Relaxed surfaces of Mg4In5Ga (P-1)

Miller indices refer to the conventional cell with roughly a = 5.5 Å, b = 6.5 Å, c = 7.2 Å, alpha = 75.7°, beta = 73.4°, gamma = 74.2°. A slab's termination, or an adsorbate's site, needn't be the most stable one. Unless it was free, the lattice is the bulk crystal's, which may come from another functional.

A (201) slab (3 Ga, 15 In and 12 Mg atoms), relaxed in RPBE:
30
Lattice="6.5172 0 0 2.0855 14.1575 0 0 0 19.7092" pbc="T T F"
In 1.776 6.559 6.916
In 1.633 0.932 6.969
In 1.996 12.162 7.022
In 6.648 9.365 7.066
In 3.469 3.724 7.152
Mg 6.624 3.847 7.211
Mg 3.47 9.291 7.188
Mg 4.913 0.823 7.295
Ga 5.008 6.558 7.333
Mg 5.223 12.241 7.305
In 6.399 1.942 9.832
Mg 6.529 7.513 9.786
Mg 1.684 10.463 9.812
Mg 3.184 1.82 9.897
In 1.677 4.715 9.852
Mg 4.856 4.77 9.924
In 3.192 7.568 9.858
In 4.987 10.342 9.877
In 3.477 13.22 9.855
Ga 6.736 13.22 9.855
Mg 6.163 0.042 12.404
Ga 6.378 5.725 12.376
Mg 6.473 11.46 12.414
Mg 1.399 2.992 12.522
Mg 4.762 8.436 12.498
In 4.738 2.918 12.643
In 1.399 8.56 12.557
In 2.872 0.122 12.688
In 3.235 11.352 12.74
In 3.093 5.724 12.793

A (201) slab (4 Ga, 20 In and 16 Mg atoms), relaxed in r2SCAN:
40
Lattice="6.3317 0 0 1.9009 13.7941 0 0 0 22.1485" pbc="T T F"
In 1.604 0.931 7.036
In 1.679 6.406 6.979
In 1.805 11.866 7.093
Mg 4.784 0.833 7.241
In 3.356 3.676 7.202
Mg 6.428 3.746 7.173
Mg 3.312 9.064 7.19
In 6.405 9.121 7.167
Mg 4.97 11.931 7.311
Ga 4.87 6.374 7.426
In 6.261 1.845 9.743
Mg 3.137 1.752 9.785
In 1.652 4.55 9.771
Mg 6.448 7.284 9.782
In 3.265 7.371 9.766
In 4.918 10.06 9.835
Mg 1.672 10.181 9.756
Ga 6.542 12.839 9.77
In 3.32 12.882 9.758
Mg 4.812 4.617 9.88
Mg 6.081 0.001 12.268
In 1.545 8.352 12.314
In 2.91 0.068 12.377
In 4.633 2.773 12.405
Mg 1.425 2.866 12.363
In 3.143 5.53 12.391
Ga 6.253 5.574 12.378
Mg 4.791 8.231 12.393
In 3.198 11.041 12.383
Mg 6.347 11.129 12.366
Ga 7.924 12.039 14.723
Mg 1.493 6.482 14.838
In 1.206 0.943 14.947
Mg 6.109 3.785 14.907
Mg 4.466 0.872 14.976
Mg 3.151 9.348 14.959
In 6.389 9.292 14.982
In 2.958 3.688 15.112
In 4.658 6.546 15.056
In 4.784 12.006 15.17

A (10-2) slab (4 Ga, 20 In and 16 Mg atoms), relaxed in r2SCAN:
40
Lattice="6.3317 0 0 -1.7697 13.7113 0 0 0 22.2487" pbc="T T F"
In 1.707 2.741 7.106
In -0.019 5.49 7.141
In 4.507 13.701 7.06
Mg 1.431 8.25 7.246
In 4.63 8.329 7.21
Mg -0.208 11.101 7.249
Mg 4.82 2.741 7.297
Mg 3.184 5.479 7.322
In 2.878 10.98 7.259
Ga 3.172 0.033 7.457
In -0.072 1.787 9.823
Mg 3.126 1.903 9.818
In 1.423 4.555 9.799
Ga 4.671 4.587 9.833
In 3.068 7.32 9.813
Mg 2.905 12.786 9.814
In -0.203 12.852 9.839
Mg -0.187 7.259 9.854
In 1.296 10.017 9.878
Mg 4.543 10.045 9.906
Mg -0.209 3.62 12.343
In 4.537 0.814 12.409
Mg 1.429 0.88 12.435
In 3.037 3.649 12.37
In 1.265 6.346 12.436
Mg 4.521 6.407 12.395
Ga -0.337 9.079 12.416
In 2.911 9.111 12.449
Mg 1.208 11.763 12.431
In 4.406 11.879 12.425
Ga 1.162 13.633 14.792
Mg 1.15 8.187 14.926
Mg 4.541 2.565 15
In 1.456 2.686 14.99
In -0.296 5.337 15.039
Mg 2.903 5.416 15.002
Mg -0.486 10.925 14.951
In 4.353 8.176 15.108
In 2.627 10.925 15.142
In 4.389 13.676 15.188

A (122) slab (5 Ga, 25 In and 20 Mg atoms), relaxed in r2SCAN:
50
Lattice="8.3584 0 0 3.7044 10.3982 0 0 0 24.8339" pbc="T T F"
In 4.936 3.973 6.996
In 4.329 7.161 7.071
In 7.946 2.876 7.221
In 5.476 0.716 7.267
In 1.842 5.061 7.307
Mg 7.221 6.094 7.264
Mg 9.695 8.123 7.269
Mg 3.887 10.189 7.267
Mg 2.616 1.946 7.377
Ga 6.73 9.2 7.372
In 0.74 1.5 9.848
Mg 6.028 2.49 9.784
Ga 3.103 3.621 9.837
In 5.502 5.507 9.805
In 8.026 7.68 9.832
In 5.022 8.671 9.83
Mg 3.673 0.403 9.875
Mg 8.549 4.555 9.885
Mg 2.643 6.663 9.891
In 10.392 9.784 9.936
In 4.403 2.051 12.4
In 1.387 3.102 12.417
In 6.731 4.153 12.434
Mg 3.746 5.15 12.372
In 9.205 6.285 12.416
Mg 6.154 7.26 12.36
Ga 3.24 8.301 12.417
In 5.633 10.317 12.418
Mg 7.388 1.054 12.462
Mg 8.683 9.343 12.474
Mg 2.584 1.649 14.949
In 4.446 6.818 14.898
Mg 3.837 9.939 14.943
In 5.632 0.697 15.029
Ga 8.03 2.583 14.997
Mg 5.106 3.714 15.05
In 2.035 4.704 14.986
Mg 7.46 5.801 14.959
In 9.816 7.931 15.004
In 6.811 8.922 15.002
In 0.933 1.143 17.527
Mg 8.517 4.257 17.457
Ga 8.108 7.402 17.462
Mg 3.913 0.11 17.57
In 3.187 3.328 17.613
In 5.658 5.488 17.567
Mg 2.592 6.413 17.567
Mg 5.143 8.479 17.565
In 6.198 2.231 17.838
In 10.508 9.442 17.763

A (02-1) slab (5 Ga, 25 In and 20 Mg atoms), relaxed in r2SCAN:
50
Lattice="5.4393 0 0 0.1252 16.0636 0 0 0 24.7635" pbc="T T F"
In 0.006 0.016 7.033
In 2.86 4.893 7.061
In 2.774 1.65 7.181
Mg 0.091 3.243 7.229
Mg 0.161 9.608 7.217
In 2.886 11.196 7.19
Mg 0.148 6.471 7.253
Ga 2.93 8.034 7.341
Mg 0.147 12.881 7.335
In 2.824 14.402 7.278
In 0.914 1.513 9.802
In 3.631 6.382 9.808
In 0.972 8.076 9.829
Mg 3.675 9.612 9.82
In 0.974 11.245 9.812
Ga 0.996 14.458 9.818
Mg 3.753 15.995 9.753
Mg 3.622 3.214 9.859
In 0.912 4.727 9.852
Mg 3.681 12.851 9.886
In 4.412 1.603 12.349
Mg 1.781 6.34 12.349
In 4.563 14.492 12.34
Mg 1.83 15.995 12.311
Mg 1.707 3.207 12.414
Ga 4.464 4.774 12.382
In 4.516 7.944 12.415
In 4.49 11.119 12.424
In 1.807 12.805 12.382
Mg 1.784 9.616 12.452
In 2.517 1.472 14.934
In 2.576 4.821 14.911
Mg 5.306 6.333 14.905
Ga 2.618 11.153 14.946
Mg 5.371 12.759 14.877
Mg 5.378 15.998 14.943
In 5.297 3.165 14.955
In 2.574 8.034 14.962
Mg 5.3 9.616 15.011
In 2.639 14.366 14.952
Ga 0.558 1.513 17.423
Mg 3.467 12.73 17.429
Mg 3.34 3.076 17.51
Mg 3.397 6.304 17.535
In 0.789 11.209 17.486
Mg 3.452 16.003 17.547
In 0.714 7.897 17.583
In 0.727 14.415 17.574
In 0.629 4.654 17.703
In 3.482 9.531 17.73
